Relaxed point defects in Mo4N3 (Imm2)

Each is one defect in a periodic cell, named by the atoms that it adds and removes. Nearby atoms may have rearranged, and its site needn't be the most stable one. Unless it was free, the lattice is the bulk crystal's, which may come from another functional.

Mg in place of one Mo atom (MgMo47N36), relaxed in r2SCAN:
84
Lattice="0 -7.0982 -7.4926 8.5649 7.0982 0 17.1298 14.1965 14.9853" pbc="T T T"
Mo 1.423 -4.992 -6.199
Mo 5.721 -0.007 -4.876
Mo 8.568 0.018 -4.896
N 2.839 -2.125 -4.594
N 5.712 -2.134 -4.593
N 8.568 2.105 -4.621
Mo 1.477 -3.509 -3.775
Mo 12.826 3.546 -3.729
N 4.279 -0.007 -3.282
N 7.119 0.014 -3.27
Mo 2.862 -1.448 -2.453
Mo 5.723 -1.434 -2.455
Mo 5.713 1.433 -2.451
Mg 8.568 1.429 -2.451
Mo 7.149 3.542 -1.118
Mo 9.986 3.542 -1.118
Mo 12.846 3.552 -1.12
N 9.998 5.67 -0.852
N 4.276 1.424 -0.845
N 7.111 1.397 -0.771
N 10.025 1.398 -0.771
N 12.864 5.679 -0.844
Mo 2.856 0 -0.001
Mo 5.694 0.019 0.003
Mo 8.569 0.032 -0.024
N 8.568 3.548 0.467
N 5.706 3.556 0.471
N 11.43 3.556 0.471
Mo 4.281 2.103 1.298
Mo 7.133 2.101 1.296
Mo 10.003 2.101 1.296
Mo 7.141 4.991 1.295
Mo 9.994 4.991 1.295
Mo 12.844 4.984 1.296
Mo 11.415 7.091 2.616
Mo 14.276 7.101 2.616
N 8.568 4.985 2.891
N 11.424 4.965 2.899
N 14.297 4.973 2.899
N 11.416 9.222 2.904
N 14.282 9.234 2.907
N 17.133 9.236 2.894
Mo 15.72 10.64 3.751
Mo 18.546 10.64 3.751
N 10.017 7.112 4.223
N 12.857 7.091 4.21
N 15.71 7.105 4.21
Mo 8.568 5.646 5.04
Mo 11.413 5.664 5.037
Mo 14.274 5.65 5.039
Mo 11.423 8.531 5.042
Mo 14.269 8.545 5.036
Mo 17.133 8.548 5.035
Mo 15.7 10.647 6.368
Mo 18.565 10.647 6.368
N 12.859 8.522 6.648
N 15.705 8.519 6.643
N 18.56 8.519 6.643
N 15.72 12.788 6.635
N 18.545 12.788 6.635
N 21.402 12.778 6.649
Mo 11.44 7.118 7.495
Mo 14.28 7.098 7.491
Mo 17.132 7.108 7.498
N 14.277 10.656 7.966
N 17.133 10.657 7.953
N 19.989 10.656 7.966
Mo 12.855 9.202 8.791
Mo 15.712 9.205 8.787
Mo 15.704 12.097 8.768
Mo 18.561 12.097 8.767
Mo 21.422 12.082 8.789
Mo 17.133 14.199 10.097
Mo 19.99 14.199 10.108
N 17.133 12.05 10.398
N 19.983 16.333 10.4
N 22.849 16.321 10.397
Mo 15.66 10.688 11.21
Mo 21.439 17.743 11.257
N 18.555 14.203 11.703
Mo 17.133 12.764 12.532
Mo 19.996 15.644 12.528
Mo 21.419 17.748 13.865
N 24.268 19.866 14.133

Mg in place of one N atom (MgMo48N35), relaxed in r2SCAN:
84
Lattice="0 -7.0982 -7.4926 8.5649 7.0982 0 17.1298 14.1965 14.9853" pbc="T T T"
Mo 1.632 -5.113 -6.359
Mo 5.705 0.01 -4.882
Mo 8.565 0.023 -4.875
N 2.929 -2.086 -4.647
N 5.736 -2.114 -4.602
Mo 10.357 3.644 -3.534
N 4.292 0.007 -3.277
N 7.169 0.034 -3.277
Mo 5.73 -1.454 -2.455
Mo 2.895 -1.421 -2.433
Mo 8.565 1.429 -2.367
Mo 5.72 1.452 -2.449
Mo 12.835 3.543 -1.151
Mo 7.153 3.551 -1.059
Mo 9.977 3.551 -1.059
N 4.297 1.415 -0.864
N 12.882 5.66 -0.853
N 7.122 1.41 -0.804
N 10.008 1.41 -0.804
N 10.005 5.672 -0.817
Mo 11.448 7.062 -0.018
Mo 14.293 7.084 -0.006
N 8.565 3.548 0.536
N 5.712 3.551 0.478
N 11.418 3.551 0.478
Mo 4.331 2.107 1.279
Mo 7.153 2.078 1.319
Mo 9.977 2.078 1.319
Mo 7.145 4.997 1.311
Mo 9.985 4.997 1.311
Mo 12.824 4.997 1.268
Mo 11.425 7.108 2.611
Mo 14.257 7.093 2.597
N 14.201 5.012 2.846
N 8.565 4.98 2.908
N 11.394 4.985 2.89
N 11.511 9.221 2.88
N 14.311 9.217 2.898
N 17.13 9.197 2.906
Mo 4.368 3.55 3.699
Mo 12.762 3.55 3.699
Mo 15.71 10.645 3.765
Mo 18.55 10.645 3.765
N 9.961 7.132 4.216
N 12.838 7.106 4.216
N 15.688 7.071 4.205
Mo 11.4 5.644 5.037
Mo 8.565 5.658 5.042
Mo 11.41 8.55 5.044
Mo 14.272 8.539 5.024
Mo 17.13 8.525 5.012
Mo 14.235 5.677 5.06
Mo 15.707 10.638 6.366
Mo 18.553 10.638 6.366
N 12.833 8.513 6.628
N 15.71 8.496 6.583
N 18.549 8.496 6.583
N 21.378 12.759 6.639
N 15.711 12.754 6.662
N 18.548 12.754 6.662
Mo 17.13 14.159 7.532
Mo 19.967 14.182 7.487
Mo 22.811 14.16 7.475
N 14.223 10.655 7.935
N 20.036 10.655 7.935
N 17.13 10.551 8.015
Mo 15.498 9.083 8.626
Mo 12.798 9.205 8.771
Mo 15.687 12.053 8.803
Mo 18.573 12.053 8.803
Mo 21.436 12.096 8.761
Mo 17.13 14.146 10.122
Mo 20.002 14.191 10.09
Mg 17.13 9.84 10.186
N 19.949 16.315 10.39
N 22.748 16.319 10.373
N 17.13 11.977 10.461
Mo 23.902 17.84 11.451
N 18.572 14.169 11.697
Mo 17.13 12.727 12.544
Mo 19.988 15.637 12.517
Mo 21.424 17.74 13.835
N 24.254 19.869 14.168
Mo 17.13 14.196 14.949
